Relaxed structures: P63/mmc K3Bi(10-11) on P-1 In4Sn3O12(01-1)

1 cell of K3Bi(10-11) on 1 of In4Sn3O12(01-1), with [1-210] along [100]; the film is strained by +4.7% and +0.8% in the plane and −1.5% along its normal. The learned potential PET-MAD placed the film on the substrate, for up to three pairs of terminations. DFT then relaxed up to 6 Å on each side of the interface, with the rest of the substrate held and the rest of the film rigid, and the same atoms of each slab alone.

The interface (10 Bi, 32 In, 30 K, 96 O and 24 Sn atoms), relaxed in r2SCAN+rVV10:
192
Lattice="6.1776 0 0 -3.0839 12.6525 0 0 0 60.48" pbc="T T F"
O -0.537 9.841 6.828
O 2.554 8.165 7.024
O -0.319 6.119 7.069
O 2.652 11.388 7.246
O -0.229 3.133 7.294
O 2.622 4.428 7.333
In -1.493 8.031 7.615
O 1.015 0.753 7.705
Sn 4.676 4.647 7.833
Sn 1.66 2.678 7.862
In 1.66 6.465 7.883
In 1.424 9.781 7.895
Sn -1.579 11.306 7.85
In 5.01 0.622 7.952
O 3.591 2.14 8.303
O 0.275 11.827 8.479
O 3.774 6.385 8.67
O 0.409 8.098 8.884
O -2.11 9.632 8.912
O 4.867 4.27 9.814
O 1.381 2.698 9.872
O 5.053 0.69 10.112
O 1.464 5.96 10.051
O 1.71 10.177 10.183
O -1.807 11.826 10.351
In 3.817 2.563 10.529
In 0.399 11.731 10.644
In 3.542 5.998 10.765
Sn 3.606 9.855 10.834
Sn 0.72 7.905 10.878
Sn 0.678 1.048 10.97
In 0.519 4.419 11.059
O 2.798 7.976 11.191
O -0.611 9.429 11.389
O -0.721 6.425 11.539
O 2.695 1.104 11.587
O 2.88 4.139 11.709
O -0.46 2.64 11.804
O 0.616 11.608 12.757
O 3.421 10.103 12.852
O 0.537 0.468 12.967
O 0.836 7.831 13.025
O 0.717 4.874 13.199
O 3.47 6.267 13.43
In -0.4 9.856 13.523
Sn 2.545 0.568 13.63
Sn 2.652 4.388 13.739
Sn -0.62 6.394 13.657
In 2.726 8.268 13.828
In -0.271 2.489 13.886
In 2.477 11.666 13.992
O 1.902 2.479 14.067
O 4.562 4.045 14.349
O 4.377 0.963 14.396
O -1.372 8.28 14.476
O -1.15 11.539 14.704
O 1.443 9.921 14.801
O -0.311 6.175 15.661
O 2.283 4.557 15.758
O 2.505 7.816 15.986
O -0.16 2.481 16.066
O 2.748 12.051 16.114
O 2.314 0.964 16.396
In 4.834 4.429 16.471
In 4.488 0.954 16.577
In -1.593 7.828 16.634
Sn -1.52 11.708 16.724
Sn 1.672 2.875 16.833
Sn 1.752 9.702 16.806
In 1.532 6.239 16.94
O -2.337 9.829 17.033
O 0.415 11.222 17.264
O 0.296 8.264 17.438
O 3.679 2.975 17.496
O 3.889 5.993 17.61
O 0.517 4.488 17.706
O 4.71 0.797 18.66
O -1.745 11.945 18.755
O 1.548 2.31 18.869
O 1.847 9.673 18.928
O 1.728 6.716 19.101
O -1.697 8.109 19.333
In 0.611 11.698 19.425
Sn 3.556 2.41 19.533
Sn 3.663 6.23 19.641
Sn 0.391 8.236 19.56
In -2.441 10.109 19.731
In 0.74 4.331 19.788
In 0.394 0.856 19.894
O 2.913 4.321 19.97
O 5.388 2.804 20.299
O -0.605 5.887 20.252
O -0.361 10.122 20.379
O 2.945 0.728 20.607
O 2.454 11.763 20.704
O 0.7 8.017 21.564
O 3.293 6.399 21.661
O 3.515 9.658 21.889
O 0.666 1.24 22.016
O 0.851 4.322 21.969
O 3.325 2.806 22.299
In -0.333 6.271 22.374
In -0.679 2.796 22.48
In -0.582 9.67 22.537
Sn 2.575 0.897 22.627
Sn 2.683 4.717 22.735
Sn 2.763 11.544 22.709
In 2.543 8.081 22.843
O -1.326 11.67 22.935
O 4.51 0.411 23.167
O 1.307 10.106 23.341
O 4.69 4.817 23.399
O -1.278 7.834 23.513
O 1.528 6.33 23.609
O -0.486 2.672 24.573
O 2.389 1.15 24.669
O 2.549 4.164 24.792
O 2.881 11.456 24.795
O 2.744 8.523 24.996
O -0.644 9.931 25.186
In 4.652 0.928 25.335
Sn 1.43 10.067 25.436
Sn 4.576 4.245 25.465
Sn -1.496 8.063 25.487
In -1.403 11.923 25.543
In 1.719 6.117 25.726
In 1.377 2.698 25.803
O 3.923 6.126 26.045
O 0.389 7.673 26.089
O 0.701 11.942 26.279
O 0.195 4.623 26.358
O 0.316 0.923 26.485
O 3.93 2.636 26.619
O -1.786 8.301 27.469
O 1.704 9.755 27.45
O -1.632 11.49 27.612
O 1.56 2.871 27.92
O 1.861 6.263 27.938
In 0.476 8.153 28.197
In 0.472 11.459 28.408
Sn 0.602 0.673 28.467
Sn 3.772 6.631 28.521
In 0.407 4.608 28.639
In 3.583 9.924 28.625
Sn 3.486 2.675 28.682
O 4.323 4.617 28.65
O 2.62 0.692 29.082
O 5.338 1.943 29.174
O 2.506 11.773 29.289
O -0.499 6.667 29.365
O -0.373 9.78 29.408
O 3.016 8.139 29.733
K 4.467 0.539 31.236
Bi 1.772 3.588 31.2
K 1.196 7.568 31.309
K 4.82 4.976 31.484
K -1.651 9.568 31.681
Bi 1.495 10.429 33.63
K 1.491 0.305 33.855
K 1.653 7.218 35.137
K -1.504 9.688 35.724
K 1.577 3.846 36.495
K 1.58 12.284 36.492
Bi -1.512 6.367 37.285
Bi 1.576 0.446 38.056
K 4.666 2.966 38.843
K 1.577 7.18 38.847
K -1.509 9.701 39.627
K 1.58 12.204 40.409
K 1.577 2.072 41.192
K -1.511 6.287 41.195
Bi 1.577 8.807 41.984
Bi 4.666 2.886 42.755
K 1.578 5.406 43.542
K -1.511 9.621 43.546
K 1.581 12.141 44.327
K 1.576 1.992 45.108
K 4.666 4.513 45.891
K 1.579 8.727 45.894
Bi -1.511 11.248 46.683
Bi 1.578 5.327 47.455
K -1.51 7.847 48.241
K 1.579 12.062 48.245
K 1.58 2.001 49.121
K 4.669 4.474 49.661
K -1.514 11.11 50.514
K 1.581 6.748 50.698
Bi 4.669 1.2 51.472
Bi -1.506 7.895 51.974
K 1.573 9.638 53.103
K 1.579 1.236 53.188
K 4.677 4.79 53.464

The strained slab of P63/mmc K3Bi(10-11) alone (10 Bi and 30 K atoms), relaxed in r2SCAN+rVV10:
40
Lattice="6.1776 0 0 -3.0839 12.6525 0 0 0 35.84" pbc="T T F"
K 1.497 6.558 6.841
K -1.579 10.207 7.024
K 4.605 1.673 7.133
Bi 1.519 3.38 8.275
Bi 1.513 10.072 8.78
K 4.606 4.432 9.606
K 1.52 0.201 9.79
K 1.52 6.757 10.618
K -1.572 9.236 11.084
K 1.521 3.4 12.03
K 1.525 11.838 12.027
Bi 4.609 5.921 12.819
Bi 1.52 0 13.591
K 4.61 2.52 14.377
K 1.521 6.734 14.381
K -1.565 9.254 15.162
K 1.524 11.758 15.944
K 1.521 1.626 16.726
K 4.611 5.841 16.729
Bi 1.521 8.361 17.519
Bi 4.61 2.44 18.29
K 1.522 4.96 19.076
K -1.567 9.175 19.08
K 1.525 11.695 19.861
K 1.52 1.546 20.643
K 4.61 4.066 21.426
K 1.523 8.281 21.429
Bi -1.567 10.802 22.218
Bi 1.522 4.881 22.989
K -1.566 7.401 23.776
K 1.523 11.615 23.78
K 1.525 1.555 24.655
K 4.613 4.028 25.196
K -1.57 10.663 26.048
K 1.525 6.302 26.233
Bi 4.614 0.754 27.007
Bi -1.562 7.448 27.509
K 1.517 9.192 28.637
K 1.523 0.789 28.723
K 4.621 4.344 28.999

The interface (10 Bi, 32 In, 30 K, 96 O and 24 Sn atoms), relaxed in r2SCAN+rVV10:
192
Lattice="6.1776 0 0 -3.0839 12.6525 0 0 0 60.48" pbc="T T F"
O 1.531 2.589 6.781
O 4.722 4.396 6.804
O 4.942 0.688 7.012
O 1.516 6.141 7.063
O 1.77 10.111 7.14
O -1.668 11.743 7.247
In 3.746 2.611 7.487
In 0.521 11.776 7.603
In 0.521 4.355 7.748
Sn 0.649 1.051 7.784
In 3.568 5.914 7.783
Sn 3.651 9.95 7.825
Sn 0.87 7.894 7.921
O 2.971 8.017 8.074
O -0.567 9.37 8.07
O 2.708 1.037 8.55
O -0.71 6.542 8.494
O -0.469 2.642 8.692
O 2.76 4.134 8.686
O 0.648 11.524 9.69
O 0.536 0.423 9.836
O 3.533 10.114 9.833
O 0.865 7.939 9.981
O 0.671 4.87 10.123
O 3.451 6.263 10.338
Sn 2.537 0.562 10.543
In -0.366 9.849 10.483
Sn -0.624 6.369 10.579
Sn 2.596 4.374 10.684
In -0.29 2.516 10.773
In 2.767 8.273 10.792
In 2.489 11.691 10.935
O 1.863 2.454 11.013
O 4.378 0.945 11.318
O 4.521 4.035 11.291
O -1.347 8.265 11.412
O -1.13 11.54 11.645
O 1.496 9.928 11.742
O -0.311 6.175 12.597
O 2.283 4.557 12.694
O 2.505 7.816 12.922
O -0.16 2.481 13.002
O 2.748 12.051 13.049
O 2.314 0.964 13.331
In 4.834 4.429 13.407
In 4.488 0.954 13.513
In -1.593 7.828 13.57
Sn 1.752 9.702 13.741
Sn -1.52 11.708 13.66
Sn 1.672 2.875 13.768
In 1.532 6.239 13.876
O -2.337 9.829 13.968
O 0.415 11.222 14.2
O 3.679 2.975 14.432
O 0.296 8.264 14.374
O 3.889 5.993 14.546
O 0.517 4.488 14.642
O 4.71 0.797 15.595
O -1.745 11.945 15.691
O 1.548 2.31 15.805
O 1.847 9.673 15.863
O 1.728 6.716 16.037
O -1.697 8.109 16.269
In 0.611 11.698 16.361
Sn 3.556 2.41 16.468
Sn 0.391 8.236 16.495
Sn 3.663 6.23 16.577
In 0.74 4.331 16.724
In -2.441 10.109 16.667
In 0.394 0.856 16.83
O 2.913 4.321 16.905
O 5.388 2.804 17.235
O -0.605 5.887 17.188
O -0.361 10.122 17.315
O 2.945 0.728 17.543
O 2.454 11.763 17.64
O 0.7 8.017 18.5
O 3.293 6.399 18.597
O 3.515 9.658 18.825
O 0.851 4.322 18.905
O 0.666 1.24 18.952
O 3.325 2.806 19.234
In -0.333 6.271 19.31
In -0.679 2.796 19.416
In -0.582 9.67 19.473
Sn 2.575 0.897 19.562
Sn 2.763 11.544 19.644
Sn 2.683 4.717 19.671
In 2.543 8.081 19.779
O -1.326 11.67 19.871
O 4.51 0.411 20.103
O 4.69 4.817 20.334
O 1.307 10.106 20.276
O -1.278 7.834 20.449
O 1.528 6.33 20.544
O -0.456 2.639 21.498
O 2.349 1.134 21.594
O 2.559 4.152 21.708
O 2.858 11.515 21.766
O 2.739 8.558 21.94
O -0.686 9.951 22.171
In 4.706 0.887 22.264
Sn 4.567 4.252 22.371
Sn 1.402 10.078 22.398
Sn -1.504 8.072 22.48
In 1.75 6.173 22.627
In -1.43 11.951 22.569
In 1.405 2.698 22.733
O 3.924 6.162 22.808
O 0.221 4.646 23.137
O 0.406 7.729 23.09
O 0.65 11.964 23.217
O 3.956 2.57 23.446
O 0.371 0.952 23.543
O 1.687 9.879 24.413
O -1.87 8.283 24.513
O 1.704 3.087 24.833
O 1.844 6.189 24.814
O -1.651 11.504 24.768
O 4.367 4.685 25.1
In 0.649 8.13 25.191
In 0.345 4.62 25.3
Sn 3.611 2.756 25.429
In 0.465 11.533 25.37
Sn 3.702 6.582 25.517
Sn 0.633 0.695 25.573
In 3.513 9.979 25.78
O 2.764 0.848 25.889
O 5.529 2.243 25.982
O -0.5 6.744 26.31
O 2.323 11.88 26.333
O 2.49 8.237 26.438
O -0.293 9.706 26.384
O 3.392 3.056 27.385
O 0.501 4.484 27.371
O 3.498 6.041 27.526
O 0.742 0.763 27.702
O -2.428 10.338 28.127
In -0.431 2.77 28.214
In 2.679 1.198 28.286
Sn -0.65 6.041 28.278
Sn -0.445 9.827 28.377
O 0.359 11.708 28.39
In 2.588 7.839 28.466
In 2.449 4.521 28.565
Sn 2.464 12.069 28.662
O -1.406 7.947 28.987
O 4.599 1.287 29.108
O 1.213 6.288 29.184
O 1.213 9.194 29.337
O 1.554 2.839 29.446
O 4.77 4.504 29.393
K 3.288 9.409 30.967
K 3.576 2.576 31.234
K 0.193 7.576 31.236
K 0.365 4.139 31.449
Bi 0.346 0 31.556
Bi 3.261 6.291 32.797
K 0.305 11.669 33.032
K 3.303 9.375 34.592
K 0.179 6.696 34.954
K 0.188 0.245 35.768
K 3.279 4.46 35.765
Bi 0.19 10.377 36.557
Bi 0.19 3.646 37.328
K 3.277 1.126 38.115
K 3.279 9.564 38.119
K 0.191 7.043 38.899
K 3.278 4.54 39.681
K 0.189 2.019 40.464
K 0.192 10.457 40.467
Bi 3.278 7.936 41.256
Bi 3.278 1.205 42.027
K 0.19 7.123 42.818
K 3.281 11.338 42.814
K 3.279 4.603 43.599
K 0.188 2.099 44.38
K 3.28 8.016 45.166
K 0.193 12.231 45.163
Bi 0.188 5.496 45.955
Bi 3.282 11.417 46.727
K 3.277 4.682 47.517
K 0.192 8.897 47.513
K 0.193 2.09 48.393
K 0.196 12.27 48.933
K 0.185 5.634 49.786
K 3.284 9.996 49.97
Bi 3.283 2.891 50.744
Bi 0.196 8.849 51.246
K 3.273 7.106 52.375
K 0.192 2.856 52.46
K 0.203 11.954 52.736

The interface (10 Bi, 32 In, 30 K, 96 O and 24 Sn atoms), relaxed in r2SCAN+rVV10:
192
Lattice="6.1776 0 0 -3.0839 12.6525 0 0 0 61.44" pbc="T T F"
O 1.531 2.589 6.85
O 4.722 4.396 6.873
O 4.942 0.688 7.082
O 1.516 6.141 7.132
O 1.77 10.111 7.209
O -1.668 11.743 7.316
In 3.746 2.611 7.556
In 0.521 11.776 7.672
In 0.521 4.355 7.817
Sn 0.649 1.051 7.853
In 3.568 5.914 7.852
Sn 3.651 9.95 7.894
Sn 0.87 7.894 7.991
O 2.971 8.017 8.143
O -0.567 9.37 8.139
O 2.708 1.037 8.619
O -0.71 6.542 8.563
O -0.469 2.642 8.761
O 2.76 4.134 8.755
O 0.648 11.524 9.759
O 0.536 0.423 9.905
O 3.533 10.114 9.902
O 0.865 7.939 10.05
O 0.671 4.87 10.192
O 3.451 6.263 10.407
Sn 2.537 0.562 10.612
Sn -0.624 6.369 10.648
In -0.366 9.849 10.552
In -0.29 2.516 10.842
Sn 2.596 4.374 10.753
In 2.767 8.273 10.861
In 2.489 11.691 11.004
O 1.863 2.454 11.082
O 4.378 0.945 11.387
O 4.521 4.035 11.36
O -1.347 8.265 11.481
O -1.13 11.54 11.714
O 1.496 9.928 11.811
O -0.311 6.175 12.666
O 2.283 4.557 12.763
O 2.505 7.816 12.991
O -0.16 2.481 13.071
O 2.748 12.051 13.119
O 2.314 0.964 13.4
In 4.834 4.429 13.476
In 4.488 0.954 13.582
In -1.593 7.828 13.639
Sn -1.52 11.708 13.729
Sn 1.672 2.875 13.838
Sn 1.752 9.702 13.81
In 1.532 6.239 13.945
O -2.337 9.829 14.037
O 0.415 11.222 14.269
O 0.296 8.264 14.443
O 3.679 2.975 14.501
O 3.889 5.993 14.615
O 0.517 4.488 14.711
O 4.71 0.797 15.664
O -1.745 11.945 15.76
O 1.548 2.31 15.874
O 1.847 9.673 15.932
O 1.728 6.716 16.106
O -1.697 8.109 16.338
In 0.611 11.698 16.43
Sn 3.556 2.41 16.538
Sn 3.663 6.23 16.646
Sn 0.391 8.236 16.564
In -2.441 10.109 16.736
In 0.74 4.331 16.793
In 0.394 0.856 16.899
O 2.913 4.321 16.975
O 5.388 2.804 17.304
O -0.605 5.887 17.256
O -0.361 10.122 17.384
O 2.945 0.728 17.612
O 2.454 11.763 17.709
O 0.7 8.017 18.569
O 3.293 6.399 18.666
O 3.515 9.658 18.894
O 0.666 1.24 19.021
O 0.851 4.322 18.974
O 3.325 2.806 19.303
In -0.333 6.271 19.379
In -0.679 2.796 19.485
In -0.582 9.67 19.542
Sn 2.575 0.897 19.631
Sn 2.683 4.717 19.74
Sn 2.763 11.544 19.713
In 2.543 8.081 19.848
O -1.326 11.67 19.94
O 4.51 0.411 20.172
O 1.307 10.106 20.346
O 4.69 4.817 20.403
O -1.278 7.834 20.518
O 1.528 6.33 20.613
O -0.456 2.639 21.567
O 2.349 1.134 21.663
O 2.559 4.152 21.777
O 2.858 11.515 21.835
O 2.739 8.558 22.009
O -0.686 9.951 22.24
In 4.706 0.887 22.333
Sn 4.567 4.252 22.44
Sn -1.504 8.072 22.549
Sn 1.402 10.078 22.467
In -1.43 11.951 22.639
In 1.75 6.173 22.696
In 1.405 2.698 22.802
O 3.924 6.162 22.877
O 0.221 4.646 23.206
O 0.406 7.729 23.159
O 0.65 11.964 23.287
O 3.956 2.57 23.515
O 0.371 0.952 23.612
O 1.691 9.861 24.477
O -1.89 8.243 24.581
O -1.67 11.518 24.827
O 1.704 3.07 24.924
O 1.856 6.174 24.896
O 4.367 4.685 25.198
In 0.68 8.094 25.274
In 0.349 4.616 25.407
In 0.422 11.511 25.405
Sn 3.631 2.765 25.507
Sn 0.666 0.748 25.622
Sn 3.694 6.575 25.667
In 3.52 9.93 25.776
O 2.786 0.859 25.937
O 5.544 2.26 26.072
O 2.289 11.894 26.306
O -0.473 6.708 26.39
O -0.322 9.68 26.394
O 2.511 8.219 26.563
O 3.457 3.035 27.496
O 0.556 4.462 27.498
O 0.743 0.72 27.747
O 3.53 6.048 27.669
O -2.461 10.349 28.138
In 2.695 1.215 28.322
O 0.225 11.738 28.332
In -0.414 2.742 28.367
Sn -0.583 6.042 28.386
Sn -0.486 9.807 28.39
Sn 2.348 11.952 28.405
In 2.517 4.505 28.711
In 2.674 7.947 28.671
O -1.323 7.954 29.014
O 4.675 1.126 29.224
O 1.269 6.318 29.338
O 1.267 9.397 29.253
O 1.595 2.763 29.544
O 4.797 4.503 29.485
K 0.293 8.039 31.295
K 0.369 4.359 31.51
K 3.441 1.456 31.623
Bi 3.36 7.369 33.193
Bi 0.301 1.681 33.94
K 3.398 4.107 34.588
K 3.376 10.812 34.664
K 0.28 7.857 34.899
K 3.379 0.605 35.966
K 0.292 3.336 36.949
K 3.382 7.551 36.952
Bi 0.293 10.071 37.741
Bi 3.382 4.15 38.513
K 0.293 6.67 39.299
K 3.382 10.885 39.303
K 3.38 0.753 40.084
K 0.292 3.256 40.866
K 3.382 5.777 41.648
K 0.294 9.991 41.651
Bi -2.795 12.512 42.441
Bi 0.294 6.591 43.212
K 3.378 0.673 44.002
K 3.383 9.111 43.998
K 0.292 3.193 44.783
K 3.381 5.697 45.565
K 0.294 8.217 46.347
K -2.794 12.432 46.35
Bi 3.379 2.3 47.14
Bi 3.384 9.032 47.911
K 0.291 3.114 48.701
K 0.295 11.552 48.697
K 3.385 5.731 49.5
K 0.296 8.22 50.716
K 3.386 10.944 50.849
K 3.379 2.279 50.956
Bi 0.292 4.738 51.788
Bi 0.298 11.694 52.683
K 0.294 1.571 53.415
K 3.38 5.429 53.464
K 3.386 10.529 54.429

The strained slab of P63/mmc K3Bi(10-11) alone (10 Bi and 30 K atoms), relaxed in r2SCAN+rVV10:
40
Lattice="6.1776 0 0 -3.0839 12.6525 0 0 0 38.4" pbc="T T F"
K 0.311 8.796 7.667
K 3.378 1.275 8.398
K 0.283 5.018 8.492
Bi 3.394 7.508 9.303
Bi 0.288 1.846 10.133
K 3.381 4.268 10.999
K 0.302 8.038 11.229
K 3.393 10.953 11.197
K 3.382 0.77 12.396
K 0.299 3.421 13.253
K 3.389 7.636 13.256
Bi 0.299 10.156 14.046
Bi 3.388 4.236 14.817
K 0.3 6.755 15.603
K 3.389 10.97 15.607
K 3.387 0.838 16.388
K 0.298 3.341 17.17
K 3.388 5.862 17.952
K 0.301 10.076 17.955
Bi -2.789 12.597 18.745
Bi 0.3 6.676 19.516
K 3.385 0.758 20.306
K 3.39 9.196 20.302
K 0.299 3.279 21.087
K 3.388 5.782 21.869
K 0.301 8.302 22.652
K -2.787 12.517 22.655
Bi 3.385 2.385 23.444
Bi 3.39 9.117 24.215
K 0.297 3.199 25.006
K 0.302 11.637 25.002
K 3.392 5.816 25.804
K 0.303 8.305 27.02
K 3.392 11.029 27.153
K 3.385 2.364 27.261
Bi 0.298 4.823 28.092
Bi 0.305 11.779 28.987
K 0.301 1.656 29.719
K 3.386 5.514 29.769
K 3.393 10.614 30.733
